Relaxed structures from a DFT study of an O vacancy near the interface of amorphous HfO2 on amorphous In3GaZn2O8

They can include metastable forms and reference structures, such as a clean host or a free molecule. Learned potentials proposed many of the starting structures, and made any amorphous part.

A periodic cell (Ga20Hf80In60O319Zn40, charge +2), relaxed in HSE06:
519
Lattice="11 11 0 -11 11 0 0 0 26.6804" pbc="T T T"
O 4.315 5.765 0.313
In 1.711 9.232 0.265
O 4.338 16.791 0.336
In 1.715 20.257 0.273
O -5.955 11.034 0.532
O 5.05 11.015 0.524
O -7.526 8.299 0.725
O 3.473 8.277 0.708
Ga 0.828 15.071 0.744
Ga 0.823 4.083 0.759
O -0.509 5.389 0.91
O -0.493 16.392 0.909
In -1.366 1.832 0.966
In -1.367 12.815 0.951
O 0.411 7.769 1.111
Zn -5.936 12.89 1.124
Zn 5.072 12.877 1.099
O 0.401 18.793 1.12
O -3.974 5.312 1.44
Zn -4.102 7.4 1.429
Zn 6.898 7.387 1.424
O -3.978 16.302 1.424
O -3.584 9.68 1.477
O 7.428 9.668 1.473
O -2.146 7.361 1.569
O -2.149 18.352 1.573
In -1.395 9.396 1.796
In -1.392 20.397 1.791
O 0.591 2.596 1.913
O 0.693 10.201 1.896
In 1.9 11.929 1.924
O 0.605 13.581 1.905
O 0.693 21.221 1.9
O 1.931 5.065 1.977
In -6.152 9.532 1.969
In 4.844 9.514 1.959
In -9.108 11.953 1.968
O 1.937 16.068 1.951
In 3.655 6.52 2.099
In 3.656 17.538 2.115
Zn -3.79 11.405 2.343
Zn 7.208 11.415 2.303
In -2.107 16.26 2.339
In -2.107 5.276 2.36
Ga 0.733 6.465 2.412
O 3.559 13.142 2.416
Ga 0.725 17.456 2.395
O -1.768 11.406 2.484
O 9.227 11.414 2.476
O -7.439 13.151 2.462
O -4.55 13.284 2.517
O 6.436 13.291 2.52
Zn -5.056 15.132 2.467
Zn 5.926 15.139 2.452
O -1.832 3.215 2.791
O -5.627 7.636 2.767
O 5.37 7.623 2.753
O -1.827 14.201 2.751
O -7.896 10.412 2.933
O 3.106 10.405 2.921
Zn 3.019 14.813 3.227
Zn 3.022 3.824 3.281
O 2.119 7.365 3.269
O 2.105 18.353 3.274
O 4.601 5.043 3.448
O 5.76 10.706 3.545
O 4.592 16.046 3.456
O -5.251 10.705 3.577
O -0.52 16.974 3.644
O -0.509 5.974 3.659
In 1.523 9.255 3.702
In 1.519 20.249 3.689
Zn 4.204 11.849 3.838
O -0.751 9.092 3.891
Zn -6.812 11.841 3.886
O -0.756 20.115 3.888
In 0.002 3.37 4.013
Zn -3.222 13.442 3.972
Zn 7.747 13.453 3.984
In 0.003 14.321 3.982
O -3.123 16.621 4.223
O 0.672 1.294 4.297
O -3.103 5.638 4.257
O 0.649 12.253 4.306
In -1.078 11.105 4.531
In 9.929 11.152 4.499
In -1.796 18.392 4.627
In -5.248 6.595 4.673
In 5.746 6.588 4.662
In -1.781 7.392 4.681
O 1.852 14.961 4.723
O 1.852 3.991 4.773
O -3.739 8.107 4.884
O 7.255 8.102 4.862
O -3.008 11.676 4.939
O 7.99 11.69 4.946
In -4.405 9.937 5.35
In 6.622 9.947 5.316
O 3.456 12.306 5.502
O -7.541 12.283 5.562
O -1.223 14.639 5.604
O -1.188 3.694 5.659
O 3.818 6.912 5.69
O -9.176 9.323 5.739
O -3.953 14.092 5.68
O 7.075 14.107 5.71
O 3.805 17.923 5.698
O 1.836 9.306 5.757
Ga -2.924 15.648 5.831
Ga -2.907 4.664 5.869
In 2.601 5.261 6.226
In 1.519 12.066 6.244
In 2.618 16.229 6.155
O 4.738 9.705 6.338
In -9.487 12.095 6.262
O -4.682 16.518 6.347
O -4.69 5.529 6.36
O -6.284 9.691 6.388
Ga -7.697 8.475 6.549
Ga 3.341 8.473 6.532
O -0.367 10.994 6.537
O 10.603 11.071 6.508
O -1.122 18.875 6.519
O -1.104 7.887 6.568
Ga 4.256 11.407 6.906
In -3.385 12.426 6.944
Zn -5.502 14.589 6.88
Zn 5.506 14.612 6.909
Zn 0.233 20.191 6.875
Zn 0.302 9.141 6.988
Ga -6.76 11.385 6.992
In 7.631 12.428 6.966
O -3.553 10.363 7.207
O 7.432 10.361 7.201
O -5.439 12.574 7.415
O 5.561 12.585 7.385
O -2.187 16.251 7.443
O 0.999 16.44 7.384
O 3.835 4.267 7.507
O -2.2 5.285 7.491
O 1.02 5.502 7.494
O 3.826 15.306 7.519
In -0.438 14.909 7.62
In -0.421 3.967 7.674
O 0.838 2.227 7.95
O 2.74 11.281 7.916
O 0.844 13.212 7.903
Ga -1.834 17.972 7.904
Ga -1.844 7.016 7.966
O -8.298 11.268 7.971
O -1.912 2.312 8.095
O -1.919 13.288 8.064
Zn -4.644 6.066 8.177
Zn -4.642 17.046 8.161
O 2.819 8.109 8.271
O 2.729 19.111 8.282
In -0.699 11.551 8.57
In 10.323 11.62 8.592
O -3.419 18.521 8.739
O 0.395 20.76 8.744
O -3.454 7.543 8.763
O -4.665 15.087 8.831
O 6.317 15.109 8.828
Zn 1.493 17.632 8.813
O 0.484 9.739 8.883
Zn 1.471 6.713 8.98
In 7.005 9.625 9.056
In -3.955 9.66 9.09
O -0.523 17.986 9.248
O -0.582 7.002 9.316
Zn 2.137 12.936 9.334
Zn 5.413 12.348 9.392
Zn -5.548 12.356 9.434
Zn -8.863 12.916 9.379
In 2.62 9.803 9.53
In 4.3 4.464 9.552
In -8.528 9.782 9.583
O -5.931 10.424 9.551
O 5.03 10.412 9.566
In 4.278 15.512 9.571
In -2.988 3.401 9.749
O 9.003 10.053 9.744
O -3.684 12.277 9.743
O 7.28 12.299 9.688
In -2.962 14.36 9.738
O -0.953 4.226 9.814
O 5.252 6.434 9.8
O -1.953 10.03 9.753
O -0.955 15.241 9.77
O -5.737 6.422 9.855
O -7.019 13.451 9.899
O 3.983 13.489 9.87
Ga -0.614 19.767 10.064
O 2.654 5.652 10.258
Ga -0.488 8.786 10.281
O 2.589 16.807 10.27
O -0.552 12.183 10.519
O -0.572 1.101 10.63
O 2.316 11.471 10.737
Ga -1.174 5.892 10.822
O 1.327 8.011 10.76
O -8.742 11.456 10.804
Ga -1.177 16.898 10.775
O 1.031 19.543 10.93
In 6.972 7.029 10.966
In -3.966 7.051 10.98
In 3.748 7.21 11.096
O 6.634 9.043 11.126
O 1.641 2.963 11.205
O -2.969 5.268 11.205
In -7.166 7.202 11.207
O -4.365 9.055 11.161
In 8.443 11.606 11.226
O 1.682 14.023 11.156
O -2.96 16.301 11.173
In -2.456 11.587 11.252
O -1.784 18.709 11.272
O -1.812 7.658 11.355
O -7.432 9.162 11.471
O 3.587 9.173 11.526
Ga -5.841 10.139 11.481
Ga 5.179 10.146 11.523
In -0.357 14.027 11.545
In -0.395 3.014 11.584
O -2.497 2.702 11.756
O -2.452 13.72 11.761
Zn 0.771 11.369 11.861
In -7.453 12.922 11.933
In 3.564 12.949 11.893
Zn -10.261 11.37 11.986
O 4.037 4.063 12.107
In 2.027 4.791 12.115
O -0.191 9.678 12.134
O 4.057 15.151 12.055
In 2.03 15.841 12.109
O -0.128 5.199 12.224
O -5.602 11.87 12.222
O 5.433 11.908 12.203
O -0.123 16.221 12.169
O 5.37 6.756 12.514
O -5.547 6.766 12.573
In 1.279 8.276 12.834
Zn -2.896 4.189 12.942
Zn -2.93 15.211 12.902
O -2.941 10.682 13.008
O 7.971 10.669 12.962
In 1.2 19.402 12.955
O -0.266 21.007 13.022
In -1.868 8.785 13.113
O -0.131 12.551 13.148
In -1.95 19.743 13.059
O 2.607 6.603 13.209
O 2.59 17.699 13.176
O -0.204 1.737 13.339
Ga 4.973 5.103 13.255
Ga 5.016 16.107 13.264
O 2.655 12.041 13.545
O -8.424 12.021 13.592
O -5.81 9.85 13.684
O 5.235 9.89 13.67
O -4.597 15.118 13.769
O 6.423 15.099 13.792
O -0.315 7.417 13.931
Zn 5.846 8.059 13.945
O 1.304 14.966 13.941
O -0.381 18.395 13.864
O 1.346 3.98 13.998
Zn -5.093 8.065 14.005
O -3.313 18.677 14.064
O -3.237 7.742 14.159
Hf -4.609 11.397 14.185
Hf 6.41 11.448 14.182
Zn 3.399 10.387 14.285
Zn -7.598 10.39 14.365
Zn 9.913 11.291 14.4
O -1.822 15.604 14.442
Hf -0.031 16.534 14.4
O -1.709 4.418 14.487
Hf 0.02 5.503 14.484
Hf 1.257 2.077 14.745
O 2.235 8.8 14.662
Zn -1.183 11.825 14.689
Hf 1.249 13.067 14.675
O -8.817 8.827 14.764
O 4.339 5.314 15.004
O 4.351 16.324 15.001
O -5.71 12.912 15.07
O 5.222 12.948 15.09
Hf 3.157 6.999 15.313
O 8.231 11.51 15.297
O 0.533 11.036 15.384
O -2.884 11.484 15.367
Hf 3.136 18.02 15.363
Zn -2.61 6.757 15.628
O -10.472 11.247 15.623
O -0.494 13.519 15.644
Zn -2.703 17.696 15.556
O -6.1 7.981 15.685
O 4.891 8.009 15.652
Hf -5.141 14.9 15.746
Hf 5.829 14.903 15.759
O 1.503 16.928 15.836
O 1.515 5.983 15.908
O -8.275 13.338 16.117
O -5.066 10.763 16.191
O 6.003 10.807 16.18
O 2.5 13.408 16.242
O -7.818 10.697 16.327
O 3.19 10.75 16.252
O 7.474 13.756 16.341
O -0.98 16.952 16.284
O -3.902 5.372 16.396
O -0.941 5.9 16.369
O -3.484 13.816 16.381
O -4.034 16.449 16.397
O 0.206 3.281 16.458
Hf -1.835 3.855 16.512
Hf -1.728 14.877 16.47
Hf 1.422 9.82 16.632
Hf -9.592 9.793 16.714
Hf -6.59 12.223 16.838
Hf 4.382 12.247 16.853
O 7.663 7.944 17.041
O -3.359 7.934 17.072
Hf 5.833 8.937 17.183
Hf -5.191 8.951 17.21
Hf 7.792 11.85 17.235
O 2.52 7.893 17.29
O -0.206 8.412 17.328
Hf -3.206 11.942 17.296
O 4.713 14.407 17.347
O 2.52 18.848 17.301
O -6.208 14.371 17.351
O -0.165 19.328 17.379
O 0.156 15.136 17.627
Hf 1.917 3.216 17.713
Hf 0.728 6.657 17.698
O -1.545 10.726 17.672
O 9.472 10.684 17.665
Hf 0.665 17.436 17.66
Hf 2.029 14.337 17.925
O -1.732 2.119 18.136
O -2.28 4.648 18.242
O -1.718 13.117 18.216
O -2.364 15.669 18.242
Hf -1.982 8.858 18.345
O -5.038 12.262 18.346
O 5.976 12.271 18.326
Hf -1.946 19.795 18.344
Hf -3.927 6.066 18.35
O -5.651 7.373 18.442
O 5.323 7.402 18.41
O 1.309 10.717 18.445
Hf -3.917 17.021 18.361
O -6.482 9.88 18.543
O 4.516 9.903 18.494
O -3.775 10.011 18.539
O 7.237 10.008 18.515
O -9.687 10.748 18.497
O 1.946 5.028 18.57
O -7.704 12.911 18.628
O 3.389 12.91 18.681
O 2.199 16.204 18.721
O 0.752 2.275 19.025
O 0.925 13.149 19.137
Hf -0.515 0.574 19.203
Hf -0.496 11.598 19.215
O 6.045 15.794 19.314
O -0.313 5.778 19.44
Hf -7.365 8.146 19.418
Hf 3.63 8.152 19.365
Hf -5.761 14.018 19.439
Hf -0.938 14.702 19.449
O -5.024 15.842 19.374
O -2.623 7.186 19.487
Hf 5.271 13.991 19.46
O -0.303 16.909 19.515
O -2.65 18.202 19.501
Hf -1.029 3.628 19.556
O 1.465 7.662 19.65
O 1.527 18.746 19.77
O -0.97 9.499 19.975
Hf -5.095 10.709 20.042
Hf 5.899 10.687 20.016
O -0.956 20.509 19.98
Hf -8.477 11.699 20.105
Hf 2.507 11.685 20.077
O 3.569 6.482 20.541
O 6.843 13.444 20.541
O -4.181 13.464 20.513
Hf 1.497 5.718 20.603
Hf 1.535 16.799 20.649
O -1.207 1.902 20.702
O -8.275 9.742 20.746
O 2.691 9.686 20.691
O 4.521 12.022 20.719
O -6.492 12.054 20.708
O -1.155 12.953 20.691
O -2.273 15.514 20.746
O 3.643 17.556 20.666
O -2.331 4.495 20.765
O -5.926 9.042 20.926
O 5.043 9.012 20.88
O -10.355 11.226 20.977
O 0.647 11.186 20.989
O 0.498 15.01 21.037
O 0.418 3.973 21.093
O -6.728 14.686 21.134
Hf -1.715 6.343 21.155
Hf 0.695 9.076 21.173
O 4.338 14.693 21.166
Hf -1.693 17.358 21.152
Hf 0.714 20.097 21.202
O -3.666 10.649 21.385
O 7.304 10.617 21.384
O 2.307 12.931 21.707
O -8.719 12.951 21.718
O 0.108 6.97 21.805
O 0.113 18.005 21.887
Hf -3.521 14.507 22.002
Hf 0.297 2.115 22.121
O -2.953 7.612 22.097
Hf 0.326 13.152 22.078
Hf 7.437 14.493 22.056
O -2.952 18.617 22.107
Hf 4.378 5.497 22.183
Hf 4.384 16.502 22.264
O -4.6 5.232 22.413
O -4.604 16.22 22.388
O 2.241 5.64 22.498
O 2.255 16.651 22.546
Hf 3.891 9.14 22.588
Hf -7.094 9.161 22.62
Hf -2.781 9.53 22.667
Hf 8.203 9.528 22.679
Hf 4.146 13.145 22.662
Hf -6.851 13.174 22.66
O 1.954 8.554 22.792
O -0.762 9.393 22.778
O 1.969 19.58 22.826
O -0.775 20.425 22.791
O -2.146 5.369 23.082
O 4.204 11.032 23.112
O -6.806 11.066 23.123
O -2.146 16.368 23.08
O 4.757 7.363 23.225
O -2.107 2.617 23.278
O -6.21 7.388 23.287
O -4.815 13.369 23.257
O 6.179 13.356 23.288
O -2.109 13.625 23.271
O 4.034 4.077 23.613
O 0.609 0.674 23.732
O 0.6 11.681 23.71
O 4.024 15.045 23.65
O 0.425 3.239 23.833
Hf -3.736 6.599 23.821
Hf 1.358 6.863 23.817
O 0.424 14.25 23.812
Hf -3.733 17.584 23.805
Hf 1.35 17.884 23.836
O -2.368 10.916 24.232
O 7.264 8.644 24.267
O -3.707 8.653 24.263
O 8.616 10.914 24.256
Hf -1.281 4.215 24.557
O 3.204 12.81 24.557
O -7.782 12.864 24.574
Hf -1.284 15.216 24.551
Hf -0.478 10.252 24.685
Hf -3.459 12.704 24.665
Hf 7.538 12.693 24.697
Hf -0.489 21.248 24.701
O 3.751 9.195 24.83
O -0.068 5.919 24.891
O -7.242 9.229 24.856
O -4.857 11.195 24.936
O 6.137 11.191 24.943
O -0.065 16.918 24.905
O -5.246 5.814 25.011
O 5.758 5.819 25.002
O 2.805 6.307 25.026
O 2.812 17.322 25.051
O 0.596 8.508 25.229
O 0.594 19.516 25.244
Hf 1.171 1.903 25.285
Hf -6.865 11.146 25.277
Hf 4.126 11.108 25.263
Hf 1.171 12.904 25.254
O -2.971 3.516 25.475
O -2.583 6.248 25.489
O -2.97 14.513 25.473
O -2.581 17.251 25.483
Hf 3.843 4.325 25.591
Hf -6.509 7.412 25.604
Hf 4.486 7.39 25.593
Hf 3.851 15.354 25.619
Hf -3.696 9.905 26.084
Hf 7.288 9.89 26.086
O -0.159 0.571 26.197
O -0.415 3.121 26.212
O -1.695 9.156 26.217
O -0.143 11.571 26.184
O -0.409 14.122 26.204
O -1.705 20.15 26.213
O 2.15 3.527 26.282
Zn -4.238 4.695 26.316
O 2.163 14.513 26.272
Zn -4.254 15.679 26.305
Hf -0.97 7.113 26.364
O -5.742 14.183 26.398
O 5.265 14.201 26.413
Hf -0.974 18.111 26.366
O -8.623 11.315 26.51
O 2.382 11.281 26.503
O -4.945 8.309 26.554
O 6.038 8.303 26.561
O -3.034 11.963 26.609
O 7.948 11.972 26.638
